Relaxed structures from a DFT study of an adatom of Ti on the S face on free-standing monolayer WSSe (Janus 2H)

They can include metastable forms and reference structures, such as a clean host or a free molecule. Learned potentials proposed many of the starting structures, and made any amorphous part.

A slab (S36Se36TiW36, charge -2, net moment 2 μB), relaxed in r2SCAN+rVV10:
109
Lattice="19.4011 0 0 -9.7005 16.8018 0 0 0 19" pbc="T T F"
Se -0.058 1.949 7.435
Se 3.232 1.861 7.394
Se 6.473 1.869 7.39
Se 9.718 1.872 7.415
Se 1.616 4.692 7.399
Se 4.853 4.67 7.394
Se 8.097 4.678 7.414
Se 11.33 4.672 7.445
Se -0.012 7.463 7.422
Se 3.236 7.486 7.397
Se 6.48 7.484 7.421
Se 9.707 7.484 7.447
Se -4.859 10.258 7.445
Se -1.621 10.258 7.419
Se 1.618 10.27 7.409
Se 4.862 10.286 7.43
Se -3.232 13.05 7.411
Se 0.008 13.06 7.405
Se 3.253 13.076 7.449
Se -7.996 15.775 7.372
Se -4.806 15.851 7.389
Se -1.589 15.857 7.388
Se 1.638 15.866 7.424
Se 12.953 1.871 7.473
Se 14.551 4.648 7.484
Se -1.639 4.661 7.466
Se -3.246 7.455 7.45
Se 12.93 7.469 7.458
Se 8.099 10.295 7.478
Se 11.297 10.287 7.482
Se -6.478 13.047 7.463
Se 6.493 13.11 7.537
Se 4.893 15.871 7.533
Se 16.162 1.82 7.575
Se 9.657 13.111 7.576
Se 8.206 15.946 7.843
W 0.435 0.186 9.148
W 4.858 2.802 9.086
W 8.084 2.799 9.098
W 11.308 2.804 9.14
W 1.594 2.861 9.108
W 0.009 5.612 9.13
W 3.245 5.625 9.093
W 6.465 5.602 9.102
W 9.704 5.605 9.13
W -4.85 8.402 9.15
W -1.618 8.405 9.127
W 1.616 8.405 9.104
W 4.843 8.404 9.11
W 8.082 8.402 9.144
W -3.224 11.194 9.123
W 0.001 11.197 9.107
W 3.219 11.191 9.124
W -4.819 13.998 9.117
W -1.608 13.994 9.097
W 1.601 13.992 9.121
W -6.414 16.737 9.096
W -3.19 16.797 9.085
W 0.002 16.794 9.103
W 14.532 2.807 9.212
W 17.744 2.856 9.216
W -3.232 5.614 9.17
W 12.927 5.607 9.158
W 11.317 8.402 9.158
W -6.45 11.185 9.164
W 6.444 11.187 9.17
W 9.703 11.199 9.213
W -8.042 13.999 9.193
W 4.813 13.981 9.21
W 3.203 16.789 9.165
W 8.016 13.942 9.349
W 6.363 16.799 9.343
S 3.248 1.862 10.601
S 6.467 1.864 10.614
S 9.679 1.859 10.64
S 1.651 4.71 10.646
S 4.849 4.662 10.618
S 8.072 4.661 10.635
S 0.011 7.482 10.648
S 3.231 7.474 10.634
S 6.451 7.456 10.644
S -1.606 10.271 10.65
S 1.603 10.257 10.643
S -3.208 13.066 10.643
S -0.014 13.058 10.64
S -4.776 15.868 10.633
S -1.603 15.859 10.629
S 12.886 1.863 10.698
S -1.605 4.736 10.71
S 11.301 4.668 10.672
S 14.538 4.697 10.707
S -3.226 7.489 10.679
S 9.692 7.46 10.672
S 12.935 7.472 10.684
S 4.815 10.236 10.664
S 8.063 10.243 10.702
S -4.822 10.264 10.677
S 11.337 10.252 10.707
S 3.172 13.033 10.682
S -6.402 13.05 10.683
S 1.57 15.853 10.66
S 16.136 1.918 10.778
S 0.027 2.041 10.775
S 6.356 12.958 10.77
S 9.742 13.054 10.768
S -7.887 15.807 10.79
S 4.692 15.834 10.766
S 7.572 15.588 11.163
Ti 9.496 16.674 11.628

A slab (S36Se36TiW36, charge -2), relaxed in r2SCAN+rVV10:
109
Lattice="19.4011 0 0 -9.7005 16.8018 0 0 0 19" pbc="T T F"
Se 8.084 4.668 7.346
Se 6.465 7.471 7.347
Se 9.702 7.471 7.346
Se 0.002 1.872 7.368
Se 3.224 1.865 7.386
Se 6.464 1.86 7.365
Se 9.704 1.86 7.364
Se 12.945 1.865 7.386
Se 16.166 1.871 7.365
Se -1.617 4.612 7.446
Se 1.608 4.664 7.386
Se 4.846 4.667 7.355
Se 11.321 4.667 7.354
Se 14.56 4.662 7.387
Se -3.224 7.451 7.389
Se -0.01 7.452 7.389
Se 3.224 7.471 7.366
Se 12.944 7.471 7.365
Se -4.846 10.271 7.381
Se -1.617 10.266 7.388
Se 1.613 10.271 7.382
Se 4.844 10.277 7.365
Se 8.084 10.276 7.355
Se 11.324 10.277 7.365
Se -6.476 13.086 7.387
Se -3.236 13.071 7.387
Se 0.003 13.071 7.387
Se 3.243 13.087 7.387
Se 6.467 13.082 7.385
Se 9.7 13.082 7.385
Se -8.13 15.899 7.443
Se -4.868 15.871 7.387
Se -1.616 15.867 7.38
Se 1.636 15.871 7.387
Se 4.897 15.899 7.444
Se 8.083 15.869 7.369
W 6.471 5.605 9.046
W 9.696 5.606 9.045
W 8.084 8.399 9.046
W 3.248 0.023 9.097
W 12.92 0.024 9.098
W 16.307 0.087 9.118
W 19.265 0.083 9.116
W 17.782 2.635 9.12
W 1.637 2.815 9.097
W 4.861 2.81 9.067
W 8.084 2.805 9.053
W 11.306 2.811 9.066
W 14.533 2.812 9.098
W 0.026 5.603 9.098
W 3.246 5.607 9.068
W 12.921 5.608 9.067
W 16.142 5.602 9.099
W -4.845 8.403 9.076
W -1.617 8.401 9.09
W 1.611 8.403 9.076
W 4.853 8.402 9.054
W 11.315 8.402 9.053
W -6.464 11.207 9.075
W -3.233 11.204 9.083
W -0.001 11.204 9.083
W 3.231 11.208 9.076
W 6.468 11.192 9.067
W 9.699 11.192 9.066
W -4.85 14.004 9.088
W -1.617 14.003 9.082
W 1.617 14.005 9.088
W 4.861 13.981 9.097
W 8.083 13.98 9.096
W 11.307 13.983 9.096
W -3.236 16.8 9.075
W 0.003 16.799 9.075
S 3.274 1.888 10.62
S 6.478 1.874 10.592
S 9.69 1.874 10.592
S 12.893 1.889 10.62
S -1.617 4.618 10.583
S 1.655 4.694 10.621
S 4.869 4.68 10.59
S 8.084 4.675 10.578
S 11.298 4.68 10.589
S 14.512 4.694 10.62
S -3.238 7.472 10.622
S 0.004 7.473 10.622
S 3.243 7.476 10.593
S 6.472 7.467 10.578
S 9.696 7.468 10.578
S 12.924 7.476 10.592
S -4.852 10.269 10.608
S -1.617 10.273 10.616
S 1.619 10.269 10.608
S 4.85 10.26 10.593
S 8.084 10.251 10.589
S 11.318 10.259 10.592
S 6.464 13.027 10.62
S 9.704 13.027 10.619
S -6.465 13.065 10.62
S -3.231 13.069 10.615
S -0.002 13.069 10.615
S 3.232 13.066 10.62
S -8.124 15.894 10.583
S -4.844 15.872 10.62
S -1.616 15.873 10.607
S 1.611 15.872 10.621
S 4.892 15.895 10.582
S 0.161 1.961 10.849
S 8.085 15.691 10.841
S 16.001 1.964 10.859
Ti 17.781 0.94 11.654

A slab (S36Se36TiW36, charge -2, net moment 4 μB), relaxed in r2SCAN+rVV10:
109
Lattice="19.4011 0 0 -9.7005 16.8018 0 0 0 19" pbc="T T F"
Se 0.022 1.866 7.249
Se 3.211 1.866 7.33
Se 6.459 1.856 7.283
Se 9.698 1.861 7.29
Se 12.931 1.853 7.295
Se 1.604 4.658 7.314
Se 4.842 4.661 7.279
Se 8.079 4.663 7.27
Se 11.316 4.667 7.283
Se 14.548 4.68 7.312
Se -0.013 7.44 7.312
Se -3.225 7.457 7.299
Se 3.22 7.461 7.286
Se 6.461 7.466 7.27
Se 9.699 7.467 7.267
Se 12.935 7.475 7.284
Se -4.847 10.269 7.294
Se -1.617 10.263 7.301
Se 1.612 10.266 7.298
Se 4.845 10.271 7.29
Se 8.083 10.271 7.282
Se 11.324 10.272 7.284
Se -6.474 13.08 7.303
Se -3.239 13.072 7.302
Se 0.002 13.069 7.299
Se 3.245 13.085 7.318
Se 6.461 13.08 7.303
Se 9.708 13.071 7.314
Se -4.877 15.873 7.312
Se -1.621 15.864 7.299
Se 1.635 15.87 7.32
Se 16.194 1.882 7.429
Se -1.633 4.595 7.398
Se -8.148 15.895 7.397
Se 4.899 15.9 7.384
Se 8.095 15.891 7.404
W 3.239 0.005 9.031
W 6.461 0 8.994
W 12.925 0.024 9.033
W 1.57 2.799 9.03
W 4.873 2.811 8.991
W 8.072 2.8 8.976
W 11.313 2.791 8.989
W 14.446 2.851 9.021
W 0.014 5.598 9.028
W 3.249 5.604 8.991
W 6.467 5.6 8.969
W 9.688 5.605 8.967
W 12.922 5.619 8.988
W 16.119 5.635 9.031
W -4.841 8.405 8.99
W -1.624 8.399 9.005
W 1.612 8.394 8.994
W 4.845 8.393 8.976
W 8.082 8.391 8.967
W 11.308 8.401 8.974
W -6.46 11.206 8.991
W -3.232 11.202 8.995
W -0.003 11.204 8.996
W 3.231 11.199 8.994
W 6.463 11.2 8.989
W 9.707 11.185 8.988
W 8.081 13.926 9.022
W -4.856 14 9.005
W -1.616 13.997 8.996
W 1.608 13.996 9.009
W 4.864 13.987 9.033
W 11.324 13.958 9.033
W -0.006 16.799 8.994
W 16.205 0.015 9.122
W -0.042 0.162 9.1
W -1.459 2.67 9.111
S 3.265 1.889 10.531
S 6.476 1.868 10.52
S 9.684 1.872 10.512
S -1.629 4.659 10.54
S 1.648 4.695 10.548
S 4.867 4.676 10.514
S 8.08 4.67 10.499
S 11.294 4.676 10.503
S 14.5 4.714 10.547
S -3.241 7.494 10.549
S 0 7.473 10.537
S 3.238 7.47 10.516
S 6.467 7.464 10.498
S 9.693 7.464 10.499
S 12.921 7.485 10.51
S 8.082 10.246 10.505
S -4.85 10.268 10.52
S -1.617 10.272 10.526
S 1.614 10.264 10.521
S 4.848 10.253 10.511
S 11.323 10.254 10.511
S -6.45 13.049 10.547
S 9.712 13.011 10.545
S -3.231 13.066 10.526
S -0.008 13.063 10.532
S 3.224 13.055 10.537
S -8.091 15.865 10.543
S -4.841 15.866 10.54
S -1.621 15.867 10.522
S 1.599 15.865 10.536
S 12.879 1.879 10.566
S 16.066 1.984 10.63
S 6.458 13.021 10.557
S 4.829 15.861 10.575
S 8.102 15.71 10.675
S 0.175 1.943 10.822
Ti 17.754 0.918 11.751

A slab (S36Se36TiW36, charge -2, net moment 6 μB), relaxed in r2SCAN+rVV10:
109
Lattice="19.4011 0 0 -9.7005 16.8018 0 0 0 19" pbc="T T F"
Se 6.464 1.859 7.25
Se 8.083 4.665 7.235
Se 3.224 7.47 7.25
Se 6.464 7.469 7.235
Se 9.702 7.469 7.231
Se -0.017 1.858 7.344
Se 3.225 1.861 7.284
Se 9.699 1.86 7.253
Se 12.934 1.858 7.273
Se 1.607 4.663 7.284
Se 4.843 4.663 7.253
Se 11.322 4.664 7.252
Se 14.558 4.671 7.281
Se -0.009 7.45 7.285
Se -3.224 7.454 7.28
Se 12.94 7.472 7.252
Se -4.847 10.27 7.27
Se -1.616 10.264 7.273
Se 1.613 10.269 7.27
Se 4.843 10.271 7.253
Se 8.083 10.274 7.252
Se 11.324 10.271 7.252
Se -6.475 13.084 7.28
Se -3.237 13.072 7.273
Se 0.002 13.07 7.269
Se 3.243 13.086 7.288
Se 6.458 13.073 7.273
Se 9.708 13.074 7.281
Se -4.871 15.87 7.285
Se -1.618 15.865 7.27
Se 1.636 15.869 7.288
Se 16.189 1.865 7.389
Se -1.62 4.622 7.361
Se -8.125 15.89 7.361
Se 4.895 15.895 7.363
Se 8.092 15.888 7.39
W 8.079 2.802 8.941
W 6.474 5.605 8.934
W 9.691 5.61 8.933
W 4.848 8.397 8.941
W 8.086 8.389 8.933
W 11.31 8.397 8.94
W 3.253 0.016 9.006
W 6.463 0.005 8.963
W 9.702 0.003 8.963
W 12.915 0.026 9.006
W 1.641 2.815 8.992
W 4.867 2.797 8.957
W 11.308 2.792 8.956
W 14.479 2.834 8.991
W 0.023 5.611 9.006
W 3.238 5.618 8.957
W 12.931 5.617 8.956
W 16.138 5.62 9.006
W -4.846 8.397 8.962
W -1.619 8.403 8.978
W 1.619 8.396 8.963
W -6.469 11.208 8.962
W -3.227 11.205 8.966
W -0.006 11.209 8.967
W 3.236 11.202 8.963
W 6.455 11.198 8.956
W 9.712 11.192 8.956
W 8.077 13.922 8.991
W -4.85 13.999 8.978
W -1.614 13.994 8.967
W 1.607 13.997 8.978
W 4.863 13.972 9.006
W 11.318 13.967 9.006
W 16.205 0.023 9.107
W -0.021 0.057 9.105
W -1.579 2.754 9.105
S 3.279 1.889 10.516
S 6.48 1.873 10.484
S 9.684 1.875 10.481
S 12.88 1.887 10.527
S -1.621 4.704 10.546
S 1.659 4.696 10.516
S 4.868 4.678 10.47
S 8.083 4.673 10.463
S 11.298 4.678 10.467
S 14.506 4.704 10.518
S -3.241 7.49 10.513
S 0.007 7.487 10.51
S 3.245 7.476 10.484
S 6.471 7.465 10.463
S 9.695 7.465 10.466
S 12.92 7.48 10.48
S 8.083 10.246 10.467
S -4.852 10.268 10.486
S -1.616 10.274 10.498
S 1.617 10.267 10.487
S 4.848 10.251 10.48
S 11.32 10.251 10.48
S 6.456 13.012 10.527
S 9.71 13.012 10.519
S -6.452 13.051 10.513
S -3.228 13.066 10.498
S -0.007 13.064 10.503
S 3.221 13.054 10.508
S -8.054 15.848 10.545
S -4.831 15.866 10.51
S -1.618 15.87 10.487
S 1.597 15.866 10.508
S 4.82 15.852 10.546
S 16.043 1.956 10.631
S 8.098 15.717 10.631
S 0.134 1.945 10.675
Ti 17.771 0.926 11.769

A slab (S36Se36TiW36, charge +1, net moment 1 μB), relaxed in HSE06:
109
Lattice="19.3317 0 0 -9.6658 16.7417 0 0 0 19" pbc="T T F"
Se 0.01 1.867 7.163
Se 3.221 1.858 7.174
Se 6.444 1.858 7.165
Se 9.666 1.858 7.165
Se 12.89 1.858 7.174
Se 16.1 1.867 7.163
Se 1.618 4.646 7.174
Se 14.492 4.646 7.174
Se -1.611 4.65 7.174
Se 4.835 4.651 7.165
Se 8.055 4.652 7.163
Se 11.276 4.651 7.165
Se -3.225 7.441 7.168
Se 0.003 7.441 7.168
Se 3.227 7.445 7.169
Se 6.447 7.446 7.174
Se 9.663 7.446 7.174
Se 12.884 7.445 7.169
Se -4.84 10.236 7.176
Se -1.611 10.232 7.168
Se 1.618 10.236 7.176
Se 4.844 10.245 7.192
Se 8.055 10.244 7.204
Se 11.266 10.245 7.192
Se -6.465 13.025 7.199
Se -3.227 13.022 7.173
Se 0.006 13.022 7.173
Se 3.244 13.025 7.199
Se -8.055 15.787 7.186
Se -4.835 15.808 7.175
Se -1.611 15.81 7.168
Se 1.613 15.808 7.175
Se 4.833 15.787 7.186
Se 6.51 13.062 7.309
Se 9.6 13.062 7.309
Se 8.055 15.77 7.266
W -0.001 0.04 8.848
W 16.112 0.04 8.848
W 3.222 0.002 8.871
W 6.445 0 8.864
W 9.666 0 8.864
W 12.888 0.002 8.871
W -1.611 2.788 8.865
W 1.623 2.793 8.876
W 4.837 2.792 8.862
W 8.055 2.791 8.858
W 11.273 2.792 8.862
W 14.487 2.792 8.876
W 0.003 5.58 8.865
W 3.227 5.583 8.864
W 6.445 5.579 8.861
W 9.665 5.579 8.861
W 12.883 5.583 8.864
W 16.108 5.58 8.865
W -1.611 8.369 8.861
W 1.613 8.369 8.864
W 4.833 8.367 8.871
W 8.055 8.366 8.879
W 11.278 8.367 8.871
W 14.498 8.369 8.864
W 6.443 11.137 8.916
W 9.667 11.137 8.916
W -6.442 11.159 8.884
W -3.221 11.16 8.866
W -0.001 11.16 8.865
W 3.22 11.159 8.884
W -8.049 13.952 8.926
W -4.832 13.951 8.875
W -1.611 13.951 8.864
W 1.611 13.951 8.875
W 4.827 13.952 8.926
W 8.055 14.011 9.101
S -0.001 1.89 10.437
S 3.241 1.863 10.395
S 6.449 1.862 10.387
S 9.661 1.862 10.387
S 12.869 1.863 10.395
S 16.111 1.89 10.437
S 8.055 4.648 10.387
S -1.611 4.657 10.391
S 1.62 4.662 10.392
S 4.837 4.651 10.39
S 11.273 4.651 10.39
S 14.491 4.662 10.392
S -3.221 7.441 10.389
S 0 7.441 10.389
S 3.221 7.438 10.393
S 6.441 7.429 10.396
S 9.669 7.429 10.396
S 12.889 7.438 10.393
S -4.824 10.225 10.397
S -1.611 10.227 10.39
S 1.602 10.225 10.397
S 4.814 10.207 10.417
S 8.055 10.199 10.437
S 11.296 10.207 10.417
S -6.419 13.015 10.422
S -3.216 13.019 10.394
S -0.006 13.019 10.394
S 3.197 13.015 10.422
S -8.067 15.835 10.402
S -4.829 15.815 10.397
S -1.611 15.812 10.39
S 1.607 15.815 10.397
S 4.845 15.835 10.402
S 6.372 12.958 10.464
S 9.738 12.958 10.464
Ti 17.721 0.101 11.044
S 8.055 14.892 11.837

A slab (S36Se36TiW36, net moment 2 μB), relaxed in HSE06:
109
Lattice="19.3317 0 0 -9.6658 16.7417 0 0 0 19" pbc="T T F"
Se 3.228 1.864 7.145
Se 6.443 1.861 7.139
Se 9.666 1.86 7.126
Se 12.888 1.861 7.139
Se 16.103 1.864 7.145
Se 4.834 4.649 7.139
Se 14.498 4.649 7.139
Se 8.055 4.65 7.126
Se 11.276 4.65 7.126
Se -3.222 7.439 7.129
Se 0 7.436 7.133
Se 3.221 7.439 7.129
Se 6.444 7.44 7.126
Se 9.666 7.44 7.126
Se 12.887 7.44 7.126
Se -4.834 10.232 7.129
Se -1.612 10.23 7.126
Se 1.611 10.23 7.126
Se 4.833 10.232 7.129
Se 8.056 10.23 7.139
Se 11.275 10.23 7.139
Se -3.226 13.023 7.133
Se 0 13.021 7.125
Se 3.225 13.023 7.133
Se 9.666 13.013 7.145
Se -1.613 15.811 7.129
Se 1.612 15.811 7.129
Se 0 1.831 7.212
Se -1.609 4.639 7.155
Se 1.609 4.639 7.155
Se -6.453 13.028 7.155
Se 6.452 13.028 7.155
Se -8.08 15.826 7.212
Se -4.844 15.815 7.155
Se 4.843 15.815 7.155
Se 8.08 15.826 7.212
W 9.666 0.002 8.821
W 4.837 2.792 8.84
W 8.062 2.793 8.823
W 11.27 2.793 8.823
W 14.494 2.792 8.84
W -3.225 5.589 8.83
W 0 5.588 8.842
W 3.225 5.589 8.831
W 6.45 5.585 8.823
W 9.666 5.58 8.82
W 12.881 5.585 8.823
W -1.61 8.373 8.821
W 1.61 8.373 8.822
W 4.835 8.369 8.821
W 8.054 8.363 8.823
W 11.277 8.363 8.823
W 14.497 8.369 8.821
W -6.438 11.153 8.83
W -3.219 11.16 8.821
W 0 11.161 8.818
W 3.219 11.16 8.821
W 6.438 11.154 8.83
W 9.666 11.156 8.84
W -4.826 13.947 8.841
W -1.609 13.949 8.821
W 1.609 13.949 8.821
W 4.826 13.947 8.841
W -3.213 16.74 8.83
W 3.212 16.74 8.83
W 0 0.001 8.948
W 3.25 0.038 8.863
W 16.081 0.038 8.863
W 1.658 2.795 8.863
W 17.673 2.795 8.863
W 8.074 13.906 8.863
W 11.257 13.906 8.863
S 9.666 1.859 10.349
S 8.058 4.652 10.348
S 11.273 4.652 10.348
S -3.224 7.45 10.35
S 3.223 7.45 10.35
S 6.443 7.441 10.349
S 9.666 7.436 10.348
S 12.888 7.44 10.349
S -4.826 10.224 10.349
S -1.609 10.232 10.346
S 1.608 10.232 10.346
S 4.825 10.224 10.35
S 0 13.018 10.346
S -1.602 15.808 10.349
S 1.602 15.808 10.349
S 0 1.949 10.407
S 3.255 1.879 10.397
S 6.46 1.862 10.354
S 12.871 1.862 10.354
S 16.076 1.879 10.397
S -1.623 4.676 10.366
S 1.623 4.676 10.366
S 4.843 4.663 10.354
S 14.488 4.663 10.354
S 0 7.455 10.354
S 8.049 10.215 10.354
S 11.283 10.215 10.354
S -6.427 12.997 10.366
S -3.21 13.014 10.353
S 3.209 13.014 10.353
S 6.427 12.998 10.366
S 9.666 12.982 10.397
S -7.978 15.766 10.406
S -4.805 15.808 10.366
S 4.804 15.808 10.366
S 7.978 15.767 10.405
Ti 0 -0.001 11.875

A slab (S36Se36TiW36, charge +2, net moment 2 μB), relaxed in rev-vdW-DF2:
109
Lattice="19.4273 0 0 -9.7137 16.8245 0 0 0 19" pbc="T T F"
Se 3.241 1.871 7.142
Se 6.475 1.872 7.127
Se 9.714 1.872 7.117
Se 12.952 1.872 7.127
Se 16.186 1.871 7.142
Se -1.623 4.672 7.139
Se 1.623 4.672 7.139
Se 4.859 4.672 7.127
Se 8.095 4.674 7.115
Se 11.332 4.674 7.115
Se 14.569 4.672 7.127
Se -3.24 7.476 7.12
Se 0 7.473 7.124
Se 3.24 7.476 7.12
Se 6.478 7.476 7.117
Se 9.714 7.477 7.115
Se 12.95 7.476 7.117
Se -4.859 10.28 7.12
Se -1.62 10.281 7.117
Se 1.62 10.281 7.117
Se 4.859 10.28 7.12
Se 8.097 10.281 7.127
Se 11.33 10.281 7.127
Se -6.479 13.083 7.139
Se -3.242 13.088 7.124
Se 0 13.087 7.117
Se 3.242 13.088 7.124
Se 6.479 13.083 7.139
Se 9.714 13.082 7.142
Se -4.856 15.894 7.139
Se -1.619 15.892 7.12
Se 1.619 15.892 7.12
Se 4.856 15.894 7.139
Se 0 1.882 7.163
Se -8.084 15.884 7.162
Se 8.084 15.883 7.162
W 6.485 0.004 8.846
W 9.714 0.004 8.836
W 12.943 0.004 8.846
W 8.098 2.808 8.837
W 11.329 2.808 8.837
W 3.246 5.614 8.846
W 6.481 5.609 8.837
W 9.714 5.608 8.833
W 12.946 5.609 8.837
W 16.181 5.614 8.846
W -1.621 8.412 8.836
W 1.621 8.412 8.836
W 4.86 8.41 8.836
W 8.096 8.407 8.837
W 11.331 8.407 8.837
W 14.567 8.41 8.836
W -3.239 11.215 8.836
W 0 11.216 8.833
W 3.239 11.215 8.836
W 6.475 11.207 8.846
W 12.952 11.207 8.846
W -1.618 14.022 8.836
W 1.618 14.022 8.836
W 0 0 8.85
W 3.258 0.016 8.872
W 16.169 0.016 8.871
W 1.643 2.813 8.872
W 4.865 2.809 8.855
W 14.562 2.809 8.855
W 17.784 2.813 8.871
W 0 5.609 8.851
W 9.714 11.207 8.855
W -4.856 14.02 8.851
W 4.856 14.02 8.851
W 8.099 13.995 8.871
W 11.329 13.995 8.871
S 0 1.897 10.396
S 3.263 1.884 10.412
S 6.492 1.874 10.388
S 9.714 1.872 10.379
S 12.935 1.874 10.388
S 16.165 1.884 10.412
S -1.631 4.698 10.396
S 1.631 4.698 10.396
S 4.869 4.685 10.388
S 8.1 4.676 10.379
S 11.328 4.676 10.379
S 14.558 4.685 10.388
S -3.242 7.486 10.382
S 0 7.486 10.382
S 3.242 7.486 10.382
S 6.478 7.476 10.379
S 9.714 7.472 10.379
S 12.949 7.476 10.379
S -4.852 10.274 10.382
S -1.618 10.282 10.377
S 1.618 10.282 10.377
S 4.852 10.274 10.382
S 8.091 10.265 10.388
S 11.336 10.265 10.388
S -6.461 13.064 10.396
S -3.231 13.082 10.382
S 0 13.084 10.377
S 3.231 13.082 10.382
S 6.461 13.064 10.396
S 9.714 13.057 10.412
S -8.07 15.876 10.396
S -4.83 15.888 10.396
S -1.61 15.889 10.382
S 1.61 15.889 10.382
S 4.83 15.888 10.396
S 8.07 15.876 10.396
Ti 19.425 -0.002 11.885

A slab (S36Se36TiW36, charge +1, net moment 3 μB), relaxed in rev-vdW-DF2:
109
Lattice="19.4273 0 0 -9.7137 16.8245 0 0 0 19" pbc="T T F"
Se 3.24 1.871 7.131
Se 6.474 1.872 7.122
Se 9.713 1.871 7.113
Se 12.953 1.872 7.122
Se 16.186 1.871 7.131
Se -1.62 4.666 7.134
Se 1.619 4.666 7.134
Se 4.858 4.671 7.122
Se 8.095 4.674 7.112
Se 11.332 4.674 7.112
Se 14.569 4.671 7.122
Se -3.239 7.476 7.115
Se 0 7.471 7.12
Se 3.238 7.476 7.115
Se 6.477 7.477 7.113
Se 9.713 7.477 7.112
Se 12.95 7.477 7.113
Se -4.859 10.282 7.115
Se -1.62 10.281 7.113
Se 1.619 10.281 7.113
Se 4.858 10.282 7.115
Se 8.097 10.282 7.122
Se 11.329 10.282 7.122
Se -6.483 13.089 7.134
Se -3.244 13.089 7.12
Se -0.001 13.087 7.113
Se 3.243 13.089 7.12
Se 6.482 13.089 7.134
Se 9.713 13.083 7.131
Se -4.863 15.894 7.134
Se -1.621 15.891 7.115
Se 1.62 15.891 7.115
Se 4.862 15.894 7.134
Se 0 1.854 7.174
Se -8.109 15.898 7.174
Se 8.107 15.897 7.174
W 6.482 0.003 8.839
W 9.713 0.002 8.83
W 12.944 0.003 8.838
W 4.863 2.808 8.847
W 8.098 2.807 8.832
W 11.329 2.807 8.832
W 14.564 2.808 8.847
W 0 5.608 8.846
W 3.243 5.613 8.838
W 6.48 5.61 8.832
W 9.713 5.608 8.829
W 12.947 5.61 8.832
W 16.183 5.613 8.838
W -1.62 8.413 8.831
W 1.62 8.413 8.831
W 4.858 8.411 8.83
W 8.095 8.408 8.832
W 11.331 8.408 8.832
W 14.568 8.411 8.83
W -3.239 11.215 8.831
W 0 11.216 8.828
W 3.238 11.215 8.831
W 6.474 11.209 8.839
W 9.713 11.209 8.847
W 12.952 11.209 8.839
W -4.858 14.021 8.847
W -1.619 14.021 8.831
W 1.618 14.021 8.831
W 4.857 14.021 8.847
W -0.001 0 8.903
W 3.254 0.023 8.864
W 16.172 0.022 8.864
W 1.647 2.808 8.864
W 17.78 2.808 8.864
W 8.105 13.995 8.864
W 11.321 13.995 8.864
S -0.001 1.929 10.423
S 3.261 1.883 10.41
S 6.488 1.873 10.38
S 9.713 1.871 10.373
S 12.938 1.873 10.38
S 16.166 1.882 10.41
S -1.631 4.694 10.389
S 1.63 4.694 10.389
S 4.866 4.683 10.38
S 8.098 4.676 10.373
S 11.328 4.676 10.373
S 14.56 4.683 10.38
S -3.241 7.484 10.374
S 0 7.485 10.376
S 3.24 7.484 10.375
S 6.476 7.477 10.373
S 9.713 7.473 10.373
S 12.95 7.477 10.373
S -4.853 10.276 10.375
S -1.618 10.282 10.371
S 1.617 10.282 10.371
S 4.852 10.276 10.375
S 8.091 10.268 10.38
S 11.335 10.269 10.38
S -6.464 13.066 10.39
S -3.232 13.082 10.376
S -0.001 13.084 10.371
S 3.231 13.082 10.376
S 6.463 13.066 10.389
S 9.713 13.06 10.41
S -8.044 15.86 10.423
S -4.834 15.889 10.39
S -1.612 15.889 10.375
S 1.611 15.889 10.375
S 4.833 15.889 10.389
S 8.044 15.861 10.421
Ti 19.423 -0.001 11.888

A slab (S36Se36TiW36), relaxed in rev-vdW-DF2:
109
Lattice="19.4273 0 0 -9.7137 16.8245 0 0 0 19" pbc="T T F"
Se 0.006 1.89 7.139
Se 16.184 1.89 7.139
Se 3.238 1.87 7.166
Se 6.477 1.87 7.166
Se 9.713 1.87 7.166
Se 12.951 1.87 7.166
Se -1.619 4.678 7.167
Se 1.626 4.672 7.172
Se 4.859 4.679 7.168
Se 8.095 4.681 7.169
Se 11.33 4.679 7.168
Se 14.563 4.672 7.172
Se -3.241 7.479 7.171
Se 0.003 7.479 7.171
Se 3.243 7.485 7.175
Se 6.48 7.49 7.182
Se 9.71 7.49 7.182
Se 12.946 7.485 7.175
Se -4.862 10.283 7.181
Se -1.619 10.28 7.173
Se 1.624 10.283 7.181
Se 4.868 10.301 7.198
Se 8.095 10.305 7.212
Se 11.321 10.301 7.198
Se -6.489 13.081 7.195
Se -3.239 13.082 7.172
Se 0.002 13.082 7.172
Se 3.251 13.081 7.195
Se -8.066 15.848 7.157
Se 4.829 15.848 7.157
Se -4.85 15.884 7.171
Se -1.619 15.887 7.168
Se 1.612 15.884 7.171
Se 6.544 13.14 7.32
Se 9.646 13.14 7.32
Se 8.095 15.857 7.258
W 0.041 0.034 8.839
W 16.149 0.034 8.839
W 3.243 0.001 8.879
W 6.478 0 8.883
W 9.711 0 8.883
W 12.947 0.001 8.879
W -1.619 2.804 8.866
W 1.627 2.803 8.884
W 4.86 2.808 8.881
W 8.095 2.808 8.88
W 11.33 2.808 8.881
W 14.563 2.803 8.884
W 0.002 5.607 8.884
W 3.242 5.611 8.887
W 6.476 5.611 8.887
W 9.713 5.611 8.887
W 12.948 5.611 8.887
W 16.188 5.607 8.884
W -4.856 8.41 8.891
W -1.619 8.409 8.886
W 1.619 8.41 8.891
W 4.855 8.414 8.898
W 8.095 8.416 8.907
W 11.335 8.414 8.898
W -6.469 11.214 8.909
W -3.235 11.213 8.89
W -0.003 11.213 8.89
W 3.231 11.214 8.909
W 6.47 11.2 8.942
W 9.719 11.2 8.942
W -8.067 14.028 8.937
W -4.85 14.017 8.892
W -1.619 14.018 8.885
W 1.612 14.017 8.892
W 4.829 14.028 8.937
W 8.095 14.125 9.143
S 3.25 1.87 10.421
S 6.478 1.872 10.421
S 9.711 1.872 10.421
S 12.94 1.87 10.421
S -1.619 4.669 10.418
S 1.624 4.676 10.424
S 4.859 4.673 10.427
S 8.095 4.673 10.426
S 11.331 4.673 10.427
S 14.566 4.676 10.424
S -3.236 7.473 10.428
S -0.002 7.473 10.428
S 3.235 7.474 10.434
S 6.473 7.471 10.438
S 9.717 7.471 10.438
S 12.954 7.474 10.434
S -4.845 10.274 10.438
S -1.619 10.276 10.431
S 1.607 10.274 10.438
S -3.23 13.084 10.431
S -0.008 13.084 10.431
S -8.1 15.915 10.432
S -4.854 15.893 10.427
S -1.619 15.89 10.425
S 1.616 15.893 10.427
S 4.863 15.915 10.432
S -0.005 1.883 10.457
S 16.195 1.883 10.457
S 4.836 10.264 10.46
S 8.095 10.265 10.477
S 11.354 10.264 10.46
S 6.392 13.043 10.495
S 9.798 13.043 10.495
S -6.443 13.081 10.458
S 3.205 13.081 10.458
Ti 17.809 0.021 10.906
S 8.095 14.934 11.861
